Relaxed point defects in Zr8C4O (P-4m2)

Each is one defect in a periodic cell, named by the atoms that it adds and removes. Nearby atoms may have rearranged, and its site needn't be the most stable one. Unless it was free, the lattice is the bulk crystal's, which may come from another functional.

One interstitial S atom (C20O5SZr40), relaxed in r2SCAN with the lattice free:
66
Lattice="0 0 9.6296 9.2816 -4.6565 0 4.6378 9.3071 0" pbc="T T T"
O 2.319 2.315 0.014
O 6.963 6.991 0.014
Zr 9.272 -2.309 0.125
Zr 4.65 2.347 0.122
Zr 9.282 2.325 0.119
Zr 4.633 6.958 0.122
Zr 9.292 6.959 0.125
C 9.27 -2.297 2.347
Zr 4.741 0.002 2.291
Zr 9.253 0.016 2.316
C 9.282 2.325 2.339
C 4.657 2.351 2.347
Zr 9.311 4.633 2.316
Zr 13.823 4.648 2.291
Zr 4.641 4.653 2.32
C 9.294 6.946 2.347
C 4.626 6.955 2.347
S 2.322 -0.001 2.405
Zr 6.963 -2.329 2.496
Zr 11.592 2.274 2.506
Zr 6.972 2.376 2.506
Zr 2.315 2.484 2.534
Zr 6.967 6.822 2.534
Zr 9.261 -2.294 4.69
Zr 9.282 2.325 4.682
Zr 4.659 2.361 4.692
Zr 4.624 6.945 4.692
Zr 9.303 6.943 4.69
C 6.963 -2.329 4.799
C 6.962 2.322 4.804
C 11.602 2.327 4.804
C 2.321 2.359 4.799
C 6.962 6.947 4.799
Zr 6.948 0.004 4.943
Zr 11.616 4.645 4.943
Zr 2.322 -0.001 4.98
Zr 11.584 0.015 4.956
Zr 6.98 4.634 4.956
Zr 6.963 -2.329 7.1
Zr 2.32 2.328 7.099
Zr 6.952 2.327 7.108
Zr 11.612 2.322 7.108
Zr 6.963 6.978 7.099
Zr 0.004 -0.003 7.296
C 2.322 -0.001 7.261
Zr 4.641 0.002 7.296
C 6.956 0.001 7.267
Zr 9.279 0 7.291
C 11.597 -0.005 7.271
Zr 9.285 4.65 7.291
C 11.608 4.648 7.267
Zr 4.641 4.653 7.293
C 6.967 4.654 7.271
Zr 2.322 -0.001 9.465
Zr 6.974 0.004 9.471
Zr 11.59 4.646 9.471
Zr 2.318 4.652 9.473
Zr 6.965 4.654 9.473
O 6.963 -2.329 9.615
C 4.666 -0.001 9.621
C 9.28 0.003 9.621
O 6.958 2.335 9.619
O 11.606 2.315 9.619
C 9.284 4.646 9.621
C 4.641 4.653 9.623
C 13.898 4.651 9.621
